Relaxed structures: amorphous Ge30P10Se42Te18

A learned potential made each cell by melting and quenching, and DFT then relaxed it at 0 K.

A cell of the glass, with its volume free (Ge30P10Se42Te18), relaxed in r2SCAN+rVV10:
100
Lattice="14.3275 0 0 0 14.3275 0 0 0 14.3275" pbc="T T T"
Se 9.975 2.399 0.131
Ge 7.188 9.769 0.234
Se 7.65 5.691 0.295
Se 9.629 9.359 0.456
Se 0.306 4.176 0.969
Se 3.533 6.171 0.992
Ge 4.697 12.097 1.01
Ge 8.278 1.087 1.171
P 14.04 0.376 1.316
Se 4.072 9.773 1.331
Ge 9.116 4.131 1.512
Ge 0.187 10.691 1.543
Se 12.24 11.487 1.606
Se 9.112 13.229 1.606
P 1.788 14.192 1.956
Ge 5.549 4.309 2.167
Ge 2.176 4.664 2.358
Te 13.6 2.486 2.577
Ge 9.145 8.858 2.7
Te 11.065 5.334 2.755
Se 7.036 10.11 2.827
P 1.598 12.169 2.764
Se 3.619 2.902 2.918
Ge 12.916 13.351 2.944
Te 0.489 8.602 3.014
Se 5.305 13.428 2.966
Ge 7.466 12.47 3.139
Te 7.628 2.648 3.215
Ge 2.992 9.346 3.441
Te 7.659 6.882 3.634
Se 11.324 0.419 4.062
Se 4.234 7.385 4.084
Se 10.95 9.225 4.157
Se 0.971 5.391 4.304
Se 0.241 12.601 4.493
P 9.459 5.578 4.67
Se 3.754 10.887 5.156
Se 8.09 12.243 5.389
Ge 2.66 6.472 5.582
Te 2.705 1.612 5.718
Ge 10.441 7.452 5.681
Ge 10.083 13.612 5.795
Te 5.455 1.331 5.905
Se 12.535 6.613 6.412
Se 9.013 1.19 6.721
Se 4.114 5.063 6.766
Se 1.498 8.145 6.796
Ge 4.916 13.161 6.885
Ge 3.437 9.509 7.086
Te 10.944 11.47 7.091
Se 11.127 3.538 7.408
Se 9.147 8.23 7.503
Te 2.454 13.977 7.669
Te 13.507 11.695 7.944
Se 5.328 8.35 7.96
P 11.853 5.516 8.275
Te 0.568 3.396 8.444
Ge 2.943 4.427 8.743
Te 7.71 4.647 8.811
Ge 8.63 14.145 8.774
Ge 9.646 6.346 8.917
Se 3.096 11.041 8.888
P 6.15 13.482 8.981
Se 12.316 0.608 9.33
Se 4.439 2.747 9.443
Se 7.04 11.454 9.501
Ge 11.041 2.589 9.603
Ge 5.11 9.989 9.689
Se 13.187 7.699 9.755
Se 2.737 6.483 9.97
Ge 2.724 1.117 10.06
Te 8.56 2.097 10.42
P 0.41 9.142 10.482
Ge 13.38 11.056 10.497
Ge 14.242 3.912 10.95
Te 4.756 13.922 11.012
Se 11.832 4.152 11.227
P 9.603 6.886 11.239
Te 7.878 8.688 11.321
Se 11.202 10.595 11.341
Ge 11.528 8.21 11.438
Se 0.397 12.814 11.427
Ge 13.197 0.299 11.516
Se 5.332 5.397 11.815
Ge 1.35 5.891 11.831
Te 9.449 13.767 11.782
Te 4.227 9.365 12.024
Se 0.203 2.052 12.475
Ge 0.352 8.216 12.662
P 6.928 4.231 12.929
Ge 3.286 5.033 13.172
Ge 6.096 7.814 13.173
Se 11.522 14.158 13.161
Se 3.571 2.666 13.465
Se 12.548 7.589 13.511
Se 1.152 10.216 13.732
Se 6.49 12.004 13.798
Se 6.387 0.894 14.046
Te 2.752 13.34 14.105
P 5.628 3.006 14.299

A cell of the glass, with its volume free (Ge30P10Se42Te18), relaxed in r2SCAN+rVV10:
100
Lattice="14.4558 0 0 0 14.4558 0 0 0 14.4558" pbc="T T T"
Se 1.251 3.776 0.144
Se 12.137 4.011 0.183
Ge 8.966 8.47 0.28
Te 0.762 12.118 0.342
Ge 8.899 0.841 0.77
Te 3.066 0.942 0.871
Ge 4.731 4.712 1
Se 10.177 6.377 1.129
Ge 7.538 11.779 1.057
Ge 8.527 4.414 1.158
Se 3.521 6.733 1.367
Ge 5.393 0.24 1.752
Ge 1.585 5.454 1.846
Ge 0.71 9.087 1.882
Se 9.271 13.26 1.898
Se 6.692 5.481 2.132
Se 5.463 12.351 2.071
Se 14.159 6.737 2.229
P 8.498 9.899 2.15
Se 9.471 2.564 2.319
Ge 3.762 2.905 2.44
Se 6.612 9.097 3.038
Se 13.141 10.1 3.061
Se 2.566 9.466 3.591
Se 2.142 4.058 3.719
Te 14.156 1.109 3.824
Te 5.537 1.691 3.925
Te 1.371 13.181 3.898
Te 12.58 3.901 4.402
Se 9.18 5.594 4.608
Ge 13.949 11.564 4.702
Ge 11.416 6.968 4.823
Te 10.136 9.358 4.76
Ge 7.713 8.574 5.218
Se 7.922 12.495 5.187
Se 0.291 6.844 5.478
Ge 1.882 8.58 5.62
Ge 10.371 3.764 5.721
Se 9.225 1.672 5.793
Se 5.764 5.368 5.843
Ge 3.749 13.177 5.96
Te 12.084 12.73 6.084
Ge 13.665 0.367 6.219
P 0.529 10.317 6.519
Ge 7.908 6.459 6.626
Ge 7.336 10.644 6.624
P 8.916 13.229 7.102
Se 3.148 0.728 7.338
Se 3.561 8.419 7.294
Te 13.188 2.58 7.449
Se 11.46 6.888 7.373
Se 2.463 4.546 7.465
Ge 4.28 6.12 7.494
Ge 13.768 7.171 7.626
Te 2.087 11.789 7.771
Ge 1.031 14.247 7.79
P 7.035 14.022 7.944
Ge 8.619 2.367 8.002
Se 9.991 4.31 8.052
Te 5.508 12.073 8.078
Se 13.719 9.56 8.165
Te 6.105 2.999 8.31
Te 9.32 11.072 8.315
P 14.209 5.539 9.286
P 1.936 5.313 9.51
Se 10.93 14.218 9.5
Ge 12.806 1.26 9.622
P 9.19 1.175 9.982
Se 7.317 6.158 10.063
Te 4.732 6.262 10.079
P 7.553 14.154 10.088
Se 0.263 14.359 10.09
Se 6.2 9.827 10.456
Te 5.928 1.497 10.676
Se 1.897 3.464 10.857
Se 12.176 3.146 10.969
Te 10.159 8.512 11.17
Ge 7.602 8.123 11.382
Te 13.778 6.667 11.49
Se 0.937 10.273 11.475
Se 3.982 12.743 11.814
Se 12.11 12.199 12.087
Te 1.839 7.268 12.412
Ge 5.562 11.038 12.399
Ge 2.484 4.749 12.806
Ge 2.49 11.297 12.993
Ge 12.231 2.213 13.11
Se 4.848 4.384 13.106
Ge 13.699 10.816 13.08
Se 7.644 11.915 13.131
Se 10.335 0.62 13.262
Se 8.691 4.151 13.263
P 10.475 9.72 13.359
P 10.672 5.335 13.498
Se 13.965 0.765 13.588
Se 6.994 7.749 13.666
Se 4.146 9.774 13.85
Se 12.498 8.899 14.078
Ge 12.22 13.511 14.25
Se 6.713 1.149 14.389

A cell of the glass, with its volume free (Ge30P10Se42Te18), relaxed in r2SCAN+rVV10:
100
Lattice="14.3902 0 0 0 14.3902 0 0 0 14.3902" pbc="T T T"
Se 13.759 0.284 0.086
Ge 4.74 1.833 0.349
Te 9.636 8.147 0.426
Ge 7.345 14.255 0.435
Se 13.47 10.813 0.769
Ge 0.487 12.725 0.927
P 7.051 12.058 1.276
Se 5.754 8.927 1.396
Se 9.183 11.341 1.41
Se 2.781 1.257 1.528
P 11.376 3.74 1.58
Se 1.266 6.875 1.926
Se 6.567 1.656 1.97
P 0.582 4.716 2.139
Ge 11.977 1.56 2.341
Se 6.894 5.205 2.393
P 12.818 4.826 2.853
Te 11.995 7.157 3.044
Ge 6.488 7.427 3.085
Se 1.503 12.85 3.052
Te 11.833 13.053 3.138
Se 10.233 2.967 3.42
P 6.684 12.679 3.393
Te 0.022 1.997 3.777
Ge 0.027 7.414 3.938
Ge 5.554 0.573 4.181
Te 4.848 11.227 4.187
Ge 14.032 13.839 4.225
Se 8.451 8.203 4.292
Se 4.228 3.131 4.541
Ge 5.78 4.877 4.509
Te 12.073 10.475 4.539
Se 8.526 11.914 4.519
Se 4.816 7.07 4.725
Te 0.313 9.784 4.965
Ge 12.739 3.834 5.108
Se 7.688 1.232 5.315
Te 0.554 5.496 5.593
Ge 6.904 10.215 5.831
Te 7.593 4.487 6.343
Ge 8.436 13.637 6.31
Ge 8.378 6.948 6.424
Se 0.015 13.193 6.533
P 2.131 13.968 6.48
Ge 11.588 8.811 6.758
Se 10.675 13.873 7.019
Ge 4.631 3.123 7.179
Se 10.553 6.596 7.222
Te 3.352 9.989 7.154
Se 9.733 10.423 7.193
Se 3.632 5.306 7.491
P 6.9 12.26 7.499
Se 5.341 13.872 7.616
Ge 3.366 12.462 7.843
Te 14.094 2.452 8.141
Se 11.087 2.936 8.081
Se 6.936 7.988 8.091
Te 2.397 1.498 8.184
Se 13.162 9.645 8.492
Ge 0.468 5.074 8.743
Ge 10.747 0.754 9.036
Ge 8.487 9.587 8.977
Ge 2.235 8.859 9.408
Ge 4.709 5.498 9.735
Se 7.284 11.581 9.659
Se 12.751 5.884 9.868
Ge 11.046 4.305 10.043
Se 8.807 5.112 10.022
Te 12.951 14.263 10.103
Se 5.104 2.944 10.203
Se 3.551 12.646 10.232
Se 8.706 0.809 10.256
Ge 11.918 9.889 10.471
Se 9.863 8.625 10.637
Se 4.449 8.715 10.591
P 2.332 10.904 10.921
Te 2.236 5.474 11.117
Te 11.459 12.276 11.469
Ge 3.477 3.347 11.832
Se 2.155 1.376 12.043
Se 11.495 3.079 12.039
Se 13.043 8.503 12.109
P 0.798 11.966 12.089
Ge 9.451 1.894 12.271
Ge 8.47 5.331 12.355
P 3.671 9.888 12.381
Se 6.533 6.679 12.519
Te 7.122 10.74 12.618
Se 5.628 0.228 13.19
Se 7.76 3.243 13.208
Ge 0.119 9.998 13.176
Se 10.444 6.183 13.379
Ge 9.718 10.656 13.383
Se 2.085 8.651 13.503
Se 2.293 12.493 13.757
Ge 7.176 8.489 13.91
Se 4.406 4.02 13.952
Te 9.862 0.104 14.129
Te 0.195 4.186 14.104
Ge 1.217 1.789 14.186

A cell of the glass, with its volume free (Ge30P10Se42Te18), relaxed in r2SCAN+rVV10:
100
Lattice="14.3773 0 0 0 14.3773 0 0 0 14.3773" pbc="T T T"
Te 0.415 13.443 0.123
Ge 1.375 1.541 0.166
Se 13.965 9.953 0.29
Ge 5.51 0.737 0.538
P 11.759 10.236 0.546
Se 6.741 10.008 0.695
Ge 4.91 8.331 0.784
Se 10.982 1.241 0.924
Se 1.72 6.669 0.874
Ge 12.286 13.617 0.872
Ge 13.917 7.577 0.977
Se 5.991 6.198 1.121
Se 7.279 13.669 1.531
Te 7.915 3.223 1.789
Se 9.6 7.395 1.817
Ge 5.344 11.912 2.052
Ge 4.721 2.636 2.192
Ge 8.142 9.156 2.453
Te 2.151 1.571 2.645
Se 3.861 9.206 2.749
P 11.469 10.461 2.77
Ge 14.139 3.109 2.887
Se 9.326 11.155 2.968
Se 12.365 12.512 3.026
Ge 7.681 1.054 3.124
Se 11.163 4.135 3.057
Se 13.039 7.361 3.132
Ge 2.312 7.399 3.163
Ge 11.143 1.742 3.278
Ge 6.12 6.181 3.514
Te 2.407 12.489 4.072
Se 13.185 1.168 4.239
Se 5.623 1.39 4.365
Se 7.525 4.499 4.493
Te 3.793 5.669 4.483
Se 7.219 8.2 4.458
Se 9.477 0.614 4.582
Te 0.14 10.495 4.725
Ge 0.423 7.784 4.815
Se 6.704 11.929 4.873
Ge 4.788 13.424 4.913
Te 0.242 4.645 5.114
Ge 11.956 4.783 5.245
Ge 5.408 9.865 5.618
Te 10.972 7.153 5.761
Se 2.027 1.587 6.034
P 2.181 11.015 6.085
Se 7.114 5.561 6.792
Te 10.608 3.382 6.999
Ge 9.419 5.674 7.278
Se 4.729 13.338 7.289
Ge 0.544 3.024 7.487
Te 7.144 10.483 7.536
Se 11.29 10.595 7.592
Ge 2.668 0.058 7.661
Te 12.276 0.443 7.894
Te 0.949 12.426 7.858
Se 2.756 4.141 8.074
Se 0.028 6.674 8.574
Se 3.541 7.94 8.842
P 0.079 8.973 8.815
P 12.201 9.051 8.946
Ge 11.31 12.617 8.902
Se 7.477 8.385 9.009
Se 8.319 2.79 9.211
Se 8.982 12.974 9.238
Ge 2.204 6.022 9.356
Te 5.613 1.991 9.473
Se 10.049 6.229 9.639
Ge 2.922 11.3 9.568
P 3.141 0.935 9.775
P 1.16 2.058 10.037
Ge 5.494 8.076 10.248
Ge 8.7 0.711 10.323
Ge 12.488 1.42 10.333
Se 12.98 3.717 10.299
Ge 10.392 3.83 10.554
Se 12.841 12.105 10.632
Se 3.335 13.423 10.935
P 0.023 9.016 11.049
P 12.285 9.931 11.005
Se 0.114 0.401 11.143
P 6.536 0.41 11.216
Te 6.04 5.878 11.543
Se 1.332 10.826 11.507
Ge 8.595 6.387 11.634
Se 2.306 5.645 11.722
Te 5.274 10.245 11.722
Se 10.601 1.056 11.804
Ge 1.606 3.372 11.957
Se 9.151 8.62 12.402
Se 9.651 4.682 12.827
Te 7.025 1.968 13.128
Se 3.248 2.056 13.148
Te 3.267 9.113 13.194
Se 14.273 3.189 13.636
Se 12.366 6.59 13.804
Se 11.014 12.022 13.86
Ge 10.63 8.162 14.197
Te 4.157 12.969 14.228

A cell of the glass, with its volume free (Ge30P10Se42Te18), relaxed in r2SCAN+rVV10:
100
Lattice="14.2028 0 0 0 14.2028 0 0 0 14.2028" pbc="T T T"
Se 11.444 5.82 0.058
Ge 3.822 7.034 0.096
Se 0.205 3.685 0.252
Te 9.285 12.048 0.463
Ge 11.733 13.142 0.614
Se 1.611 9.66 0.652
Se 11.238 1.279 0.8
Ge 0.853 12.016 0.888
Te 7.637 0.238 0.982
Ge 5.926 4.784 1.211
Se 8.081 5.759 1.162
Se 9.583 8.835 1.211
Te 3.59 1.992 1.555
Ge 4.502 13.579 1.834
P 5.956 2.511 1.859
Ge 6.969 7.886 1.857
Te 0.743 7.116 2.082
Se 12.95 11.992 2.261
Ge 13.833 3.511 2.531
Se 4.708 6.405 2.47
P 9.59 10.649 2.58
Ge 10.31 7.084 2.836
Te 5.225 10.273 2.755
Se 2.233 12.982 2.839
Se 11.508 3.866 3.091
Se 14.132 1.327 3.423
Se 1.143 4.995 3.539
Te 12.732 8.42 3.652
Se 10.417 0.03 4.043
Ge 7.618 10.323 3.979
Ge 6.264 2.455 4.235
Ge 3.265 11.303 4.237
Ge 11.975 1.835 4.276
Te 8.369 7.906 4.582
Se 1.506 9.761 4.745
Se 6.597 0.171 4.91
Se 8.402 3.301 4.968
P 12.978 6.267 5.064
Te 4.11 3.506 5.288
Ge 8.763 1.002 5.502
Se 12.018 10.189 6.043
Se 0.322 13.233 6.191
Ge 14.183 10.876 6.277
Te 7.657 11.476 6.29
Se 4.006 12.307 6.258
Se 0.469 6.987 6.436
Se 4.72 8.609 6.396
Te 11.019 6.339 6.732
Te 12.185 2.456 6.765
Se 7.086 5.902 6.919
P 10.602 13.002 7.212
Se 1.623 2.241 7.302
P 3.636 10.354 7.436
Ge 12.668 14.162 7.406
P 3.892 2.462 7.581
P 9.419 0.677 7.774
Ge 6.482 8.017 7.933
Ge 13.049 6.934 8.167
Te 8.548 9.632 8.332
P 3.8 4.528 8.407
Se 7.422 13.939 8.467
Ge 0.649 9.928 8.646
Ge 6.073 4.957 8.824
Se 2.305 8.085 9.016
Se 4.961 10.729 9.239
Ge 1.352 1.027 9.349
Se 7.969 3.574 9.362
Te 10.688 11.799 9.426
Se 2.883 13.425 9.433
Se 13.756 5.08 9.472
Se 12.877 8.854 9.568
Se 13.318 0.277 9.689
Se 5.608 6.988 10.081
Ge 1.435 6.191 10.34
Ge 8.573 13.081 10.345
P 3.233 4.629 10.56
P 10.81 6.457 10.748
Te 1.451 11.548 10.706
Ge 3.499 9.572 10.909
Te 9.186 8.268 11.228
Se 9.644 0.647 11.446
Ge 7.89 2.243 11.355
Te 1.973 2.637 11.364
Se 11.976 3.092 11.519
Se 5.71 1.41 11.716
Se 7.093 11.877 11.749
Ge 7.099 6.611 12.302
Ge 10.466 4.715 12.385
Ge 12.345 7.149 12.484
Se 0.674 6.87 12.577
Ge 0.538 9.451 12.641
Se 12.725 12.726 12.683
Ge 6.167 13.694 13.059
Te 0.379 0.219 13.225
Se 8.496 3.619 13.187
Se 12.359 9.37 13.239
Se 4.827 4.872 13.327
Ge 12.866 2.133 13.502
Te 5.905 8.73 13.467
Se 4.114 12.763 13.682

A cell of the glass, with its volume free (Ge30P10Se42Te18), relaxed in r2SCAN+rVV10:
100
Lattice="14.2973 0 0 0 14.2973 0 0 0 14.2973" pbc="T T T"
P 2.437 8.389 0.069
Se 8.486 0.997 0.212
Te 12.963 9.7 0.311
Te 2.072 11.461 0.286
Te 5.469 13.215 0.431
Se 12.04 2.023 0.492
Ge 1.9 14.067 0.465
Se 6.29 3.606 0.603
P 3.968 0.777 1.016
P 4.99 6.883 0.966
P 10.657 6.501 1.139
Se 1.147 3.497 1.175
Se 7.126 7.424 1.284
Ge 6.21 9.661 1.424
P 4.648 4.798 1.591
P 12.436 5.418 1.701
Ge 10.151 1.476 1.815
Te 8.156 11.392 1.904
Ge 13.831 1.998 2.067
Ge 3.191 7.704 2.383
Se 0.503 14.197 2.433
Se 9.957 7.621 3.002
Se 4.495 9.705 3.048
Se 9.408 3.336 3.101
Te 13.948 6.844 3.126
Ge 6.031 12.785 3.061
Se 10.537 13.852 3.165
Se 6.923 0.883 3.481
Ge 11.585 4.208 3.593
Se 5.602 5.409 3.58
Se 3.09 2.458 4.014
Se 13.195 2.602 4.245
Ge 9.426 10.752 4.342
Te 0.479 11.315 4.265
Ge 11.791 7.267 4.49
Ge 8.815 0.092 4.765
Ge 4.107 4.238 5.053
Ge 4.871 1.038 5.275
Te 1.439 8.925 5.255
Te 7.672 8.929 5.285
P 11.089 5.354 5.626
Se 8.134 12.34 5.715
Se 2.535 5.728 6.167
Se 1.23 0.27 6.303
Se 9.817 1.674 6.257
Te 4.231 11.802 6.341
Se 5.741 3.126 6.359
Te 11.863 9.141 6.371
Se 11.861 12.677 6.514
Ge 14.264 12.558 6.559
P 12.913 5.025 6.901
Se 6.224 6.59 7.206
Ge 9.304 8.579 7.246
Ge 2.493 10.147 7.283
Ge 3.97 6.528 7.864
Te 10.556 0.002 7.992
Se 6.525 0.169 8.045
Te 13.038 7.3 8.109
Se 9.275 6.415 8.237
Se 0.662 11.209 8.42
Ge 1.418 0.863 8.578
Se 11.847 3.821 8.553
Ge 4.78 12.987 8.584
Se 1.534 3.25 8.684
Ge 6.071 9.75 8.679
Se 7.736 3.297 8.872
Se 3.258 8.579 8.927
Ge 5.412 2.249 8.971
Te 8.954 10.473 9.011
P 6.67 5.968 9.43
Se 13.673 0.541 9.763
Ge 13.751 2.927 9.765
Se 4.408 5.298 9.837
Se 3.121 14.163 9.869
Se 5.329 11.478 10.293
Ge 10.364 6.396 10.593
Se 6.452 8.126 10.649
Se 12.039 10.383 10.633
Ge 8.883 8.473 10.827
Ge 8.201 2.974 11.156
Se 10.346 1.881 11.266
Te 0.44 7.494 11.436
Se 8.765 12.683 11.63
Te 6.291 1.212 11.752
Se 13.658 3.933 11.929
Te 1.532 11.517 11.906
Te 8.279 5.338 12.207
Ge 13.843 9.856 12.165
Ge 10.544 11.255 12.308
Se 3.228 3.76 12.545
Se 0.79 0.572 12.827
Ge 9.972 0.09 12.855
Ge 1.12 2.867 13.185
Se 9.335 9.317 13.183
P 4.251 7.71 13.309
Ge 11.441 7.746 13.47
Se 5.357 9.732 13.463
Ge 4.736 2.259 13.63
Se 0.979 6.719 13.812
Te 11.82 12.766 13.942
